Relaxed point defects in Al2GeTe (I-42d)

Each is one defect in a periodic cell, named by the atoms that it adds and removes. Nearby atoms may have rearranged, and its site needn't be the most stable one. Unless it was free, the lattice is the bulk crystal's, which may come from another functional.

Be in place of one Al atom (Al23BeGe12Te12, charge -1), relaxed in r2SCAN+rVV10:
48
Lattice="2.9817 -8.9451 -5.9622 2.9817 8.9451 -5.9622 8.9451 -2.9817 5.9622" pbc="T T T"
Ge 5.948 -2.984 -8.937
Al 7.467 -1.715 -7.49
Al 4.518 1.78 -7.508
Al 4.485 -4.246 -7.422
Ge 8.925 -2.981 -5.976
Te 5.953 -0.004 -5.968
Ge 3.005 2.983 -5.989
Te 5.882 -6.027 -5.888
Ge 3.092 -8.797 -5.827
Be 4.314 -7.453 -4.463
Al 7.669 -4.498 -4.509
Al 13.72 -4.423 -4.485
Al 4.209 -1.49 -4.469
Al 10.18 -1.497 -4.479
Al 7.695 1.492 -4.481
Al 4.217 4.49 -4.477
Te 5.888 -8.888 -3.061
Ge 3.086 -6.106 -3.119
Ge 8.929 -5.96 -2.989
Te 5.952 -2.992 -2.987
Te 11.919 -2.985 -2.979
Ge 2.973 0 -2.97
Ge 8.942 0.003 -2.989
Te 5.95 2.981 -2.976
Al 7.414 -7.225 -1.524
Al 4.415 -4.772 -1.538
Al 10.43 -4.73 -1.495
Al 7.439 -1.235 -1.5
Al 10.436 1.247 -1.495
Al 4.434 1.264 -1.457
Al 7.453 4.731 -1.493
Al 10.482 -10.724 -1.436
Al 1.447 -1.18 -1.437
Te 8.928 -8.944 -0.015
Ge 5.943 -5.958 -0.021
Ge 11.914 -5.973 0.004
Te 2.984 -2.981 -0.01
Te 8.94 -2.976 -0.005
Ge 5.954 0.005 0.001
Te 8.962 3.001 0.003
Al 10.721 -7.501 1.513
Al 7.191 -4.48 1.487
Al 4.705 -1.468 1.522
Al 10.704 -1.481 1.483
Al 7.205 1.498 1.491
Te 8.955 -5.96 2.989
Ge 5.984 -2.97 2.995
Te 8.946 -0.002 2.979

Bi in place of one Te atom (Al64BiGe32Te31, charge -1), relaxed in r2SCAN+rVV10:
128
Lattice="0 -11.9267 -11.9243 -11.9267 0 -11.9243 11.9267 0 -11.9243" pbc="T T T"
Ge -0.003 -11.925 -35.756
Al -1.472 -10.2 -31.283
Al 1.728 -10.458 -28.346
Al -4.196 -10.44 -28.322
Al -1.748 -7.47 -28.321
Ge 2.993 -11.905 -26.823
Te 0.007 -8.941 -26.83
Ge -2.981 -5.971 -26.83
Ge 2.982 -5.961 -26.82
Al -1.493 -10.695 -25.362
Al -7.452 -10.682 -25.338
Al 4.485 -10.701 -25.334
Al -4.476 -7.204 -25.341
Al 1.477 -7.209 -25.35
Al -1.493 -4.732 -25.34
Te -2.983 -8.951 -23.857
Te 2.981 -8.947 -23.859
Ge -0.003 -5.977 -23.854
Ge -5.976 -11.926 -23.837
Ge 5.963 -5.962 -23.842
Te 2.978 -2.981 -23.848
Al -4.733 -10.43 -22.36
Al 1.232 -10.436 -22.369
Al -7.202 -7.458 -22.36
Al -1.244 -7.459 -22.362
Al 4.722 -7.459 -22.359
Al -4.731 -4.471 -22.362
Al 1.222 -4.482 -22.37
Al -10.696 -10.43 -22.336
Al 7.207 -10.445 -22.35
Al -1.235 -1.499 -22.339
Te 8.939 -11.924 -20.877
Ge -5.97 -8.947 -20.862
Ge -0.001 -8.947 -20.867
Ge 5.963 -8.945 -20.866
Ge 11.905 -8.929 -20.868
Te -2.983 -5.963 -20.875
Te 2.979 -5.963 -20.878
Ge 0.016 -2.998 -20.869
Ge 5.959 -2.982 -20.864
Al -7.473 -10.179 -19.377
Al -1.497 -10.183 -19.38
Al 4.473 -10.183 -19.375
Al -10.431 -7.728 -19.377
Al -4.473 -7.706 -19.384
Al 1.489 -7.702 -19.379
Al 7.452 -7.708 -19.37
Al -7.459 -4.221 -19.382
Al -1.5 -4.199 -19.378
Al 4.473 -4.223 -19.37
Al -4.46 -1.748 -19.382
Al 1.469 -1.73 -19.359
Ge -8.935 -8.935 -17.866
Ge -2.987 -8.946 -17.884
Ge 2.979 -8.942 -17.884
Ge 8.94 -8.941 -17.899
Te -11.925 -5.969 -17.89
Te -5.964 -5.963 -17.896
Te -0.003 -5.959 -17.893
Te 5.963 -5.965 -17.894
Ge -8.945 -2.981 -17.881
Ge -2.998 -2.99 -17.869
Ge 2.984 -2.991 -17.9
Ge 8.943 -2.985 -17.881
Bi -0.002 -0.002 -17.888
Al -4.226 -10.443 -16.4
Al 1.746 -10.437 -16.393
Al 4.22 -7.45 -16.395
Al -7.705 -7.441 -16.4
Al -1.747 -7.447 -16.4
Al -10.183 -4.479 -16.397
Al -4.225 -4.483 -16.404
Al 1.746 -4.463 -16.397
Al 7.705 -4.481 -16.394
Al -7.705 -1.484 -16.398
Al -1.733 -1.47 -16.421
Al 4.193 -1.491 -16.398
Te -5.962 -8.944 -14.91
Te -0.002 -8.944 -14.909
Te 5.966 -8.948 -14.915
Ge -2.985 -5.963 -14.9
Ge 2.977 -5.963 -14.906
Te -5.966 -2.982 -14.91
Te -0.009 -2.988 -14.911
Te 5.96 -2.981 -14.914
Ge -8.946 -0.001 -14.897
Ge -2.996 -0.024 -14.896
Ge 8.942 0.001 -14.898
Al -1.488 -10.692 -13.409
Al -4.474 -7.204 -13.413
Al 1.49 -7.197 -13.412
Al -7.453 -4.72 -13.412
Al -1.479 -4.717 -13.429
Al 4.473 -4.727 -13.419
Al -10.442 -1.233 -13.405
Al -4.489 -1.226 -13.405
Al 1.49 -1.236 -13.44
Al 7.449 -1.245 -13.413
Te -2.981 -8.946 -11.926
Te 2.977 -8.945 -11.926
Ge 5.96 -5.966 -11.924
Ge -0.002 -5.95 -11.93
Te -2.983 -2.981 -11.935
Te 2.981 -2.979 -11.935
Te 8.947 -2.984 -11.929
Ge 0 -0.002 -11.937
Ge 5.971 -0.001 -11.915
Al -1.225 -7.445 -10.445
Al -4.723 -4.467 -10.433
Al 1.24 -4.469 -10.437
Al -7.21 -1.481 -10.423
Al -1.233 -1.494 -10.444
Al 4.727 -1.497 -10.439
Te -2.981 -5.966 -8.951
Te -2.982 -0.002 -8.953
Te 2.981 -0.001 -8.951
Te 2.98 -5.965 -8.95
Ge -0.004 -2.984 -8.939
Ge 5.961 -2.981 -8.939
Te -8.94 -0.004 -8.95
Al -4.475 -1.745 -7.451
Al 1.494 -1.746 -7.456
Al -1.493 -4.227 -7.45
Te -5.97 -0.002 -5.969
Te -0.001 -0.001 -5.966
Te 5.967 0 -5.969
Al -1.748 -1.491 -4.468
Te 0 -2.982 -2.982

Bi in place of one Te atom (Al64BiGe32Te31, atomic moments summing to 0.6 μB), relaxed in r2SCAN+rVV10:
128
Lattice="0 -11.9267 -11.9243 -11.9267 0 -11.9243 11.9267 0 -11.9243" pbc="T T T"
Ge -0.003 -11.926 -35.757
Al -1.492 -10.19 -31.282
Ge 2.98 -8.949 -29.799
Te 0 -5.966 -29.81
Al 1.729 -10.467 -28.302
Al -4.204 -10.437 -28.317
Al -1.745 -7.465 -28.313
Ge 3.002 -11.921 -26.813
Te 0.006 -8.944 -26.825
Ge -2.98 -5.972 -26.824
Ge 2.975 -5.96 -26.817
Al -7.451 -10.685 -25.337
Al -1.492 -10.694 -25.341
Al 4.487 -10.696 -25.319
Al -4.475 -7.207 -25.336
Al 1.48 -7.207 -25.332
Al -1.491 -4.731 -25.337
Te 2.982 -8.947 -23.851
Ge -5.977 -11.924 -23.832
Te -2.984 -8.951 -23.849
Ge -5.965 -5.967 -23.844
Ge -0.008 -5.975 -23.847
Ge 5.963 -5.963 -23.839
Al -4.729 -10.435 -22.352
Al 1.234 -10.435 -22.356
Al 7.202 -10.437 -22.35
Al -7.203 -7.46 -22.354
Al -1.242 -7.462 -22.353
Al -4.727 -4.47 -22.356
Al 1.232 -4.484 -22.367
Al -10.692 -10.429 -22.34
Al 4.725 -7.459 -22.347
Al -1.237 -1.501 -22.343
Te 8.936 -11.921 -20.886
Ge -5.966 -8.946 -20.857
Ge -0.001 -8.948 -20.86
Ge 5.965 -8.945 -20.859
Te -8.944 -5.965 -20.868
Te -2.983 -5.962 -20.869
Te 2.981 -5.965 -20.871
Ge -5.965 -2.984 -20.86
Ge 0.018 -2.999 -20.873
Ge 5.961 -2.985 -20.858
Al -7.466 -10.192 -19.374
Al -1.494 -10.187 -19.374
Al 4.47 -10.181 -19.371
Al -10.44 -7.717 -19.374
Al -4.468 -7.709 -19.373
Al 1.492 -7.705 -19.373
Al 7.451 -7.705 -19.361
Al -7.461 -4.219 -19.371
Al -1.489 -4.21 -19.375
Al 4.478 -4.229 -19.362
Al -4.464 -1.735 -19.38
Al 1.492 -1.743 -19.359
Te 5.965 -11.925 -17.889
Ge -2.981 -8.949 -17.879
Ge 2.98 -8.943 -17.879
Ge 8.937 -8.934 -17.888
Te -5.963 -5.964 -17.89
Te -0.001 -5.963 -17.889
Te 5.965 -5.967 -17.886
Ge -8.946 -2.98 -17.877
Ge -2.983 -2.976 -17.878
Ge 2.99 -3 -17.892
Ge 8.945 -2.985 -17.877
Bi 0.001 -0.004 -17.92
Te 5.962 -0.004 -17.889
Al -4.221 -10.445 -16.396
Al 1.745 -10.438 -16.391
Al -1.742 -7.453 -16.396
Al 4.22 -7.45 -16.389
Al -7.71 -7.449 -16.379
Al -10.187 -4.475 -16.393
Al -4.217 -4.477 -16.381
Al 1.746 -4.469 -16.391
Al 7.708 -4.483 -16.39
Al -7.707 -1.484 -16.394
Al -1.729 -1.464 -16.377
Al 4.205 -1.496 -16.396
Te -5.964 -8.948 -14.909
Te 0 -8.946 -14.906
Te 5.964 -8.947 -14.911
Ge -2.976 -5.966 -14.896
Ge 2.978 -5.963 -14.899
Te -5.963 -2.98 -14.907
Te -0.004 -2.989 -14.901
Te 5.963 -2.986 -14.912
Ge -8.946 -0.001 -14.896
Ge -3.003 -0.014 -14.885
Ge 8.942 -0.001 -14.896
Al -1.488 -10.691 -13.408
Al -4.476 -7.203 -13.407
Al 1.489 -7.2 -13.41
Al -7.451 -4.722 -13.405
Al -1.48 -4.723 -13.409
Al 4.474 -4.727 -13.414
Al -10.442 -1.235 -13.405
Al -4.49 -1.234 -13.388
Al 1.492 -1.239 -13.418
Al 7.448 -1.245 -13.413
Te -2.983 -8.945 -11.929
Te 2.98 -8.945 -11.928
Ge 0.005 -5.956 -11.92
Te -8.947 -2.982 -11.927
Te -2.981 -2.983 -11.923
Te 2.984 -2.982 -11.927
Te 8.945 -2.986 -11.93
Ge 0.001 -0.004 -11.924
Ge 5.972 -0.004 -11.911
Al -1.235 -7.446 -10.44
Al -4.724 -4.471 -10.421
Al 1.24 -4.468 -10.428
Al -7.205 -1.491 -10.422
Al -1.233 -1.496 -10.43
Al 4.727 -1.495 -10.431
Te -8.936 -0.007 -8.956
Ge -0.02 -8.93 -8.946
Te -2.981 -5.966 -8.944
Ge 0 -2.984 -8.932
Te -2.981 -0.003 -8.947
Te 2.982 0.001 -8.948
Al -1.493 -4.225 -7.445
Al -4.471 -1.748 -7.447
Al 1.495 -1.743 -7.45
Te 0.001 -0.002 -5.963
Al -1.747 -1.49 -4.465
Te -0.001 -2.981 -2.98

Mg in place of one Al atom (Al63Ge32MgTe32, charge -1), relaxed in r2SCAN+rVV10:
128
Lattice="0 -11.9267 -11.9243 -11.9267 0 -11.9243 11.9267 0 -11.9243" pbc="T T T"
Te -2.964 -11.918 -32.797
Al -1.496 -10.131 -31.291
Te 0.005 -11.917 -29.825
Al -4.222 -10.435 -28.312
Al 1.751 -10.435 -28.332
Al -1.752 -7.444 -28.32
Ge 2.982 -11.924 -26.829
Te 0.002 -8.942 -26.839
Al -7.448 -10.67 -25.346
Al -1.486 -10.686 -25.344
Al 4.482 -10.691 -25.344
Al -4.482 -7.195 -25.335
Al 1.489 -7.193 -25.345
Al -1.492 -4.72 -25.345
Te -2.98 -8.943 -23.854
Te 2.983 -8.943 -23.858
Ge 5.97 -11.921 -23.843
Ge 0.003 -5.953 -23.848
Ge -5.952 -5.944 -23.835
Mg -10.622 -10.427 -22.361
Al -4.734 -10.431 -22.359
Al 1.237 -10.43 -22.36
Al 7.223 -10.431 -22.362
Al 4.735 -7.454 -22.362
Al -7.186 -7.448 -22.368
Al -1.233 -7.45 -22.362
Al -4.719 -4.454 -22.361
Al 1.24 -4.452 -22.365
Al -1.225 -1.489 -22.398
Te 2.983 -11.924 -20.872
Ge -5.964 -8.941 -20.857
Ge 0 -8.941 -20.863
Ge 5.971 -8.946 -20.87
Te -8.941 -5.968 -20.864
Te -2.977 -5.958 -20.872
Te 2.984 -5.961 -20.879
Ge -5.959 -2.975 -20.857
Ge 0.004 -2.963 -20.869
Ge 11.905 -8.912 -20.824
Te 3.054 -0.052 -20.817
Al -7.453 -10.2 -19.374
Al -1.493 -10.183 -19.376
Al 4.477 -10.176 -19.377
Al -10.47 -7.707 -19.364
Al -4.464 -7.708 -19.377
Al 1.498 -7.704 -19.379
Al 7.461 -7.703 -19.38
Al -7.457 -4.219 -19.38
Al -1.483 -4.206 -19.384
Al 4.471 -4.211 -19.382
Al -4.455 -1.728 -19.387
Al 1.514 -1.739 -19.381
Te 5.967 -11.924 -17.89
Ge -8.941 -8.937 -17.892
Ge -2.974 -8.938 -17.879
Ge 2.983 -8.944 -17.882
Ge 8.925 -8.941 -17.865
Te -5.958 -5.961 -17.889
Te 0.004 -5.96 -17.895
Te 5.962 -5.96 -17.898
Ge -8.94 -2.982 -17.879
Ge -2.976 -2.976 -17.885
Ge 2.978 -2.986 -17.88
Al -4.225 -10.441 -16.41
Al 1.748 -10.437 -16.39
Al -7.711 -7.454 -16.396
Al -1.729 -7.455 -16.387
Al 4.219 -7.444 -16.397
Al -10.188 -4.474 -16.398
Al -4.209 -4.473 -16.396
Al 1.752 -4.474 -16.398
Al 7.709 -4.477 -16.401
Al -7.713 -1.48 -16.394
Al -1.73 -1.479 -16.406
Al 4.218 -1.491 -16.398
Te 0.004 -8.952 -14.902
Te -5.958 -8.943 -14.913
Te 5.971 -8.942 -14.921
Ge -8.939 -5.957 -14.904
Ge -2.975 -5.964 -14.899
Ge 2.978 -5.954 -14.906
Ge 8.939 -5.962 -14.897
Te -5.96 -2.979 -14.912
Te 0.005 -2.981 -14.911
Te 5.964 -2.982 -14.913
Ge -8.948 -0.002 -14.892
Ge -2.975 -0.003 -14.905
Ge 8.923 -0.001 -14.924
Al -1.492 -10.739 -13.428
Al -4.459 -7.212 -13.407
Al 1.51 -7.203 -13.413
Al -7.454 -4.719 -13.411
Al -1.475 -4.733 -13.41
Al 4.478 -4.729 -13.416
Al -10.482 -1.234 -13.43
Al -4.472 -1.233 -13.414
Al 1.493 -1.237 -13.416
Al 7.451 -1.238 -13.42
Te 3.064 -8.885 -11.985
Ge 11.904 -0.026 -11.956
Te -2.961 -8.951 -11.933
Ge -5.957 -5.963 -11.931
Ge 0.008 -5.976 -11.917
Te -8.946 -2.968 -11.94
Te -2.977 -2.984 -11.93
Te 2.984 -2.981 -11.927
Te 8.934 -2.988 -11.934
Ge -5.968 0 -11.925
Ge 0.001 0.001 -11.922
Al -1.217 -7.461 -10.4
Al -4.72 -4.481 -10.432
Al 1.243 -4.482 -10.43
Al -7.191 -1.498 -10.423
Al -1.232 -1.498 -10.434
Al 4.734 -1.491 -10.435
Te -2.989 -5.957 -8.955
Ge -5.953 -2.997 -8.953
Te -2.979 -0.001 -8.951
Ge 0.005 -2.988 -8.939
Al -1.496 -4.227 -7.457
Al -4.475 -1.752 -7.463
Al 1.495 -1.748 -7.451
Ge -2.986 -2.986 -5.97
Te -5.956 -0.003 -5.964
Te 0.001 -0.001 -5.969
Te -0.002 -5.944 -5.948
Al -1.755 -1.495 -4.478
Te -0.004 -3.001 -3.012

Mg in place of one Al atom (Al63Ge32MgTe32, atomic moments summing to 0.5 μB), relaxed in r2SCAN+rVV10:
128
Lattice="0 -11.9267 -11.9243 -11.9267 0 -11.9243 11.9267 0 -11.9243" pbc="T T T"
Al -1.525 -10.154 -31.261
Te 0.002 -11.92 -29.819
Al -4.225 -10.439 -28.304
Al 1.75 -10.438 -28.33
Al -1.732 -7.439 -28.321
Ge -8.927 -11.914 -26.822
Ge 2.987 -11.922 -26.831
Te 0.006 -8.945 -26.841
Ge -2.962 -5.946 -26.827
Al -7.414 -10.67 -25.354
Al -1.482 -10.685 -25.339
Al 4.476 -10.685 -25.344
Al -4.454 -7.19 -25.345
Al 1.49 -7.199 -25.345
Al -1.476 -4.712 -25.334
Te -2.974 -8.939 -23.854
Te 2.983 -8.941 -23.857
Ge 5.962 -11.922 -23.845
Ge 0.009 -5.956 -23.846
Te -2.977 -2.978 -23.842
Mg -10.611 -10.427 -22.373
Al -4.717 -10.433 -22.359
Al 1.24 -10.43 -22.362
Al 7.198 -10.428 -22.362
Al 4.729 -7.45 -22.366
Al -7.174 -7.449 -22.375
Al -1.232 -7.448 -22.363
Al 1.239 -4.461 -22.359
Al -4.724 -4.456 -22.347
Al -1.26 -1.498 -22.296
Te 2.984 -11.925 -20.877
Ge -5.957 -8.942 -20.867
Ge 0.005 -8.937 -20.869
Ge 5.968 -8.935 -20.867
Ge 11.832 -8.935 -20.852
Te -2.979 -5.957 -20.875
Te 2.987 -5.956 -20.876
Te 8.928 -11.914 -20.848
Ge 0.02 -2.98 -20.842
Te 3.046 -0.056 -20.83
Al -7.438 -10.2 -19.377
Al -1.487 -10.181 -19.385
Al 4.475 -10.18 -19.384
Al -10.44 -7.748 -19.415
Al -4.468 -7.702 -19.381
Al 1.498 -7.7 -19.383
Al 7.458 -7.699 -19.374
Al -7.47 -4.229 -19.378
Al -1.49 -4.218 -19.373
Al 4.479 -4.213 -19.376
Al -4.482 -1.742 -19.368
Al 1.521 -1.739 -19.362
Te 5.958 -11.923 -17.885
Ge -8.939 -8.951 -17.902
Ge -2.973 -8.938 -17.891
Ge 2.988 -8.939 -17.889
Te -11.913 -5.977 -17.906
Te -5.962 -5.959 -17.892
Te 0.003 -5.963 -17.887
Te 5.968 -5.957 -17.883
Ge -2.977 -2.972 -17.885
Ge 2.995 -2.983 -17.871
Ge 8.917 -8.929 -17.847
Al -4.222 -10.427 -16.413
Al 1.755 -10.44 -16.403
Al -7.717 -7.447 -16.407
Al -1.745 -7.445 -16.4
Al 4.221 -7.443 -16.398
Al -10.194 -4.479 -16.405
Al -4.214 -4.468 -16.4
Al 1.75 -4.466 -16.401
Al 7.717 -4.469 -16.396
Al -7.711 -1.492 -16.395
Al -1.737 -1.48 -16.398
Al 4.23 -1.484 -16.395
Te -5.969 -8.943 -14.92
Te 0.014 -8.933 -14.921
Te 5.983 -8.927 -14.919
Ge -8.949 -5.956 -14.907
Ge -2.976 -5.953 -14.905
Ge 2.987 -5.944 -14.915
Te -5.96 -2.979 -14.912
Te 0.003 -2.978 -14.914
Te 5.973 -2.976 -14.908
Ge -2.974 -0.001 -14.896
Ge 8.927 -0.009 -14.926
Al -1.532 -10.631 -13.46
Al -4.486 -7.187 -13.431
Al 1.515 -7.187 -13.423
Al -7.458 -4.714 -13.422
Al -1.478 -4.723 -13.416
Al 4.481 -4.717 -13.419
Al -10.42 -1.228 -13.416
Al -4.465 -1.24 -13.411
Al 1.494 -1.236 -13.421
Al 7.454 -1.235 -13.406
Te 3.06 -8.897 -12.008
Ge 11.782 -0.077 -12.014
Te -2.998 -8.925 -11.938
Ge -5.969 -5.951 -11.93
Ge 0.011 -5.968 -11.928
Ge 5.987 -5.942 -11.931
Te -8.943 -2.974 -11.924
Te -2.974 -2.986 -11.927
Te 2.986 -2.979 -11.932
Ge -5.953 -0.002 -11.919
Ge 0.007 0.001 -11.923
Al -1.246 -7.438 -10.432
Al -4.72 -4.474 -10.434
Al 1.244 -4.477 -10.439
Al -7.174 -1.499 -10.419
Al -1.229 -1.496 -10.437
Al 4.726 -1.493 -10.437
Te 2.985 -5.981 -8.962
Te -2.99 -5.952 -8.949
Ge -5.944 -2.993 -8.941
Ge 0.01 -2.986 -8.945
Ge 5.951 -2.979 -8.932
Te -2.973 -0.003 -8.947
Al -1.478 -4.229 -7.457
Al -4.454 -1.752 -7.456
Al 1.497 -1.745 -7.458
Ge -2.965 -2.989 -5.963
Ge 2.976 -2.983 -5.957
Te -5.943 -0.007 -5.968
Te 0.005 0 -5.97
Al -1.732 -1.49 -4.477
Te 0.004 -2.976 -2.989

Sn in place of one Te atom (Al64Ge32SnTe31, charge -2), relaxed in r2SCAN+rVV10:
128
Lattice="0 -11.9267 -11.9243 -11.9267 0 -11.9243 11.9267 0 -11.9243" pbc="T T T"
Ge -0.001 -11.924 -35.74
Al -1.404 -10.265 -31.219
Ge 2.994 -8.942 -29.772
Al 1.674 -10.516 -28.413
Al -4.166 -10.44 -28.32
Al -1.747 -7.485 -28.315
Ge 2.99 -11.88 -26.835
Ge 8.943 -11.924 -26.82
Te 0.021 -8.945 -26.836
Ge -2.977 -5.972 -26.832
Ge 2.981 -5.96 -26.817
Al -1.492 -10.698 -25.384
Al 1.467 -7.216 -25.357
Al -7.447 -10.677 -25.336
Al 4.486 -10.709 -25.336
Al -4.473 -7.205 -25.342
Al -1.495 -4.734 -25.336
Te -2.98 -8.955 -23.859
Te 2.984 -8.944 -23.86
Ge 0.001 -5.977 -23.854
Te -2.976 -2.984 -23.851
Ge 5.975 -11.925 -23.839
Ge -5.961 -5.965 -23.848
Ge 5.966 -5.961 -23.841
Al -4.733 -10.427 -22.362
Al 1.232 -10.436 -22.375
Al -7.199 -7.456 -22.359
Al -1.245 -7.458 -22.364
Al 4.724 -7.46 -22.357
Al -4.727 -4.47 -22.36
Al 1.215 -4.48 -22.366
Al 7.215 -10.455 -22.342
Al -10.696 -10.422 -22.314
Al -1.23 -1.503 -22.316
Te 2.983 -11.925 -20.88
Te 8.942 -11.917 -20.874
Ge -5.968 -8.947 -20.859
Ge 0.005 -8.944 -20.868
Ge 5.969 -8.945 -20.867
Ge 11.886 -8.93 -20.853
Te -2.98 -5.962 -20.873
Te 2.983 -5.963 -20.878
Ge -5.962 -2.978 -20.863
Ge 0.042 -2.995 -20.855
Ge 5.958 -2.981 -20.866
Al -7.484 -10.174 -19.38
Al -1.495 -10.18 -19.383
Al 4.48 -10.183 -19.374
Al -10.425 -7.748 -19.374
Al -4.471 -7.703 -19.385
Al 1.491 -7.696 -19.374
Al 7.461 -7.716 -19.361
Al -7.456 -4.221 -19.385
Al -1.503 -4.176 -19.378
Al 4.471 -4.217 -19.361
Al -4.444 -1.75 -19.387
Al 1.405 -1.666 -19.293
Te 5.975 -11.925 -17.894
Ge -2.985 -8.945 -17.883
Ge 2.984 -8.94 -17.884
Ge 8.96 -8.948 -17.915
Te -11.923 -5.969 -17.888
Te -5.963 -5.961 -17.897
Te -0.003 -5.954 -17.894
Te 5.966 -5.966 -17.898
Ge -8.941 -2.979 -17.882
Ge -2.996 -2.98 -17.853
Ge 2.971 -2.984 -17.917
Ge 8.944 -2.986 -17.882
Sn 0 -0.001 -17.88
Te 5.955 -0.001 -17.892
Al -1.673 -1.414 -16.489
Al -4.227 -10.445 -16.402
Al 1.75 -10.434 -16.392
Al -7.706 -7.441 -16.402
Al -1.743 -7.443 -16.403
Al 4.227 -7.447 -16.393
Al -10.182 -4.48 -16.4
Al -4.22 -4.48 -16.406
Al 7.704 -4.484 -16.393
Al 1.751 -4.447 -16.393
Al -7.699 -1.479 -16.401
Al 4.171 -1.492 -16.398
Te 5.971 -8.95 -14.919
Te -5.958 -8.944 -14.909
Te 0 -8.944 -14.907
Ge -2.981 -5.962 -14.898
Ge 2.978 -5.96 -14.907
Te -5.967 -2.98 -14.909
Te -0.015 -2.985 -14.914
Te 5.96 -2.981 -14.919
Ge -2.987 -0.052 -14.908
Ge -8.944 0 -14.895
Al 1.494 -1.232 -13.461
Al -1.484 -10.694 -13.4
Al -4.471 -7.204 -13.413
Al 1.495 -7.194 -13.41
Al -7.453 -4.717 -13.41
Al -1.465 -4.71 -13.436
Al 4.477 -4.727 -13.419
Al -10.443 -1.227 -13.398
Al -4.486 -1.217 -13.406
Al 7.448 -1.249 -13.413
Te -2.979 -8.944 -11.924
Te 2.978 -8.943 -11.925
Ge -0.002 -5.949 -11.93
Te -8.947 -2.978 -11.923
Te -2.98 -2.982 -11.934
Te 2.982 -2.976 -11.938
Ge -5.976 0 -11.911
Ge 0.002 -0.001 -11.945
Al -1.214 -7.446 -10.441
Al -4.719 -4.465 -10.43
Al 1.247 -4.47 -10.44
Al -7.216 -1.469 -10.413
Al -1.229 -1.492 -10.45
Al 4.732 -1.5 -10.443
Te -2.978 -5.964 -8.95
Te -2.98 -0.003 -8.954
Te 2.981 -5.964 -8.948
Ge -0.001 -2.983 -8.943
Te -8.941 -0.007 -8.945
Al 1.498 -1.745 -7.459
Al -1.488 -4.229 -7.448
Al -4.478 -1.744 -7.448
Te 0.001 -0.001 -5.966
Al -1.749 -1.491 -4.466
Te 0.002 -2.98 -2.98

Sn in place of one Te atom (Al64Ge32SnTe31), loosely relaxed in r2SCAN+rVV10:
128
Lattice="0 -11.9267 -11.9243 -11.9267 0 -11.9243 11.9267 0 -11.9243" pbc="T T T"
Al -1.499 -10.229 -31.248
Te -5.958 -11.922 -29.806
Ge 2.894 -9.048 -29.811
Te -0.011 -5.979 -29.799
Al -4.213 -10.417 -28.316
Al -1.764 -7.479 -28.312
Al 1.651 -10.582 -28.226
Ge -3.023 -11.902 -26.778
Te -0.013 -8.964 -26.807
Te 5.955 -8.961 -26.831
Ge -2.98 -5.977 -26.814
Ge 2.957 -5.981 -26.821
Te -0.003 -2.986 -26.823
Al -7.454 -10.683 -25.331
Al -1.511 -10.682 -25.292
Al 4.49 -10.698 -25.299
Al -4.48 -7.206 -25.326
Al 1.468 -7.215 -25.32
Al -1.494 -4.733 -25.329
Ge -5.976 -11.919 -23.826
Te 2.976 -8.954 -23.848
Te -8.949 -8.949 -23.837
Te -2.995 -8.934 -23.809
Ge -5.964 -5.97 -23.824
Ge -0.014 -5.977 -23.834
Ge 5.962 -5.969 -23.837
Te -2.977 -2.99 -23.838
Ge -0.001 -0.006 -23.825
Al 7.199 -10.438 -22.357
Al 1.251 -4.49 -22.372
Al -10.701 -10.433 -22.327
Al -4.739 -10.436 -22.329
Al 1.232 -10.437 -22.338
Al -7.208 -7.467 -22.343
Al -1.243 -7.451 -22.326
Al 4.723 -7.467 -22.347
Al -4.721 -4.472 -22.342
Al -1.223 -1.51 -22.328
Te 8.933 -11.912 -20.905
Ge 5.963 -8.952 -20.861
Ge 11.87 -8.937 -20.873
Te 2.989 -5.971 -20.868
Te 8.936 -5.965 -20.869
Ge 0.055 -3.003 -20.87
Ge 5.961 -2.988 -20.857
Ge -5.977 -8.944 -20.831
Ge -0.001 -8.944 -20.844
Te -8.943 -5.987 -20.834
Te -2.984 -5.951 -20.835
Ge -5.951 -2.993 -20.832
Al -7.484 -10.231 -19.381
Al -1.495 -10.187 -19.361
Al 4.471 -10.182 -19.366
Al -10.48 -7.734 -19.376
Al 1.5 -7.707 -19.365
Al 7.437 -7.701 -19.364
Al -1.45 -4.205 -19.373
Al 4.484 -4.235 -19.36
Al -4.444 -1.707 -19.382
Al -4.475 -7.704 -19.35
Al -7.453 -4.232 -19.349
Al 1.495 -1.712 -19.325
Sn 0.009 -0.013 -18.036
Ge -2.984 -8.949 -17.866
Ge 2.984 -8.946 -17.868
Ge 8.919 -8.929 -17.903
Te -5.964 -5.968 -17.851
Te 0.009 -5.963 -17.878
Te 5.962 -5.968 -17.886
Ge -8.946 -2.987 -17.866
Ge 3 -3.008 -17.898
Ge 8.94 -2.992 -17.871
Ge -2.896 -2.887 -17.884
Te 5.959 -0.013 -17.882
Al -4.221 -10.454 -16.392
Al 1.747 -10.442 -16.385
Al -7.761 -7.511 -16.364
Al -1.733 -7.456 -16.392
Al 4.216 -7.444 -16.385
Al -10.196 -4.482 -16.392
Al 1.759 -4.462 -16.388
Al 7.707 -4.493 -16.385
Al -4.168 -4.426 -16.363
Al -7.706 -1.483 -16.392
Al 4.21 -1.52 -16.392
Al -1.654 -1.358 -16.299
Te 0.001 -8.951 -14.897
Te 5.957 -8.942 -14.901
Ge -2.959 -5.957 -14.896
Ge 2.975 -5.961 -14.887
Te -5.955 -2.976 -14.906
Te 0.016 -2.971 -14.882
Te 5.969 -2.994 -14.899
Ge -8.944 -0.004 -14.888
Ge 3.02 -0.033 -14.856
Ge 8.942 -0.007 -14.888
Al -1.487 -10.699 -13.402
Al -4.481 -7.193 -13.417
Al 1.491 -7.206 -13.403
Al -7.449 -4.744 -13.417
Al -1.471 -4.721 -13.396
Al 4.478 -4.733 -13.402
Al 1.511 -1.254 -13.366
Al 7.453 -1.255 -13.405
Al -10.441 -1.24 -13.402
Al -4.492 -1.24 -13.372
Te -2.991 -8.941 -11.944
Ge 0.011 -5.959 -11.91
Te -8.935 -2.996 -11.943
Te -2.976 -2.983 -11.922
Te 2.996 -3.004 -11.884
Ge -0.001 -0.005 -11.903
Ge 5.973 -0.019 -11.903
Al -1.254 -7.448 -10.448
Al -4.726 -4.471 -10.421
Al 1.243 -4.487 -10.401
Al -7.199 -1.503 -10.432
Al -1.233 -1.501 -10.412
Al 4.737 -1.501 -10.405
Te -8.932 -0.029 -8.976
Ge -0.001 -2.993 -8.917
Te -2.981 -0.003 -8.934
Te 2.981 -0.004 -8.934
Al -1.499 -4.234 -7.438
Al -4.473 -1.754 -7.443
Al 1.494 -1.749 -7.438
Te -0.001 -0.006 -5.954
Al -1.75 -1.497 -4.461
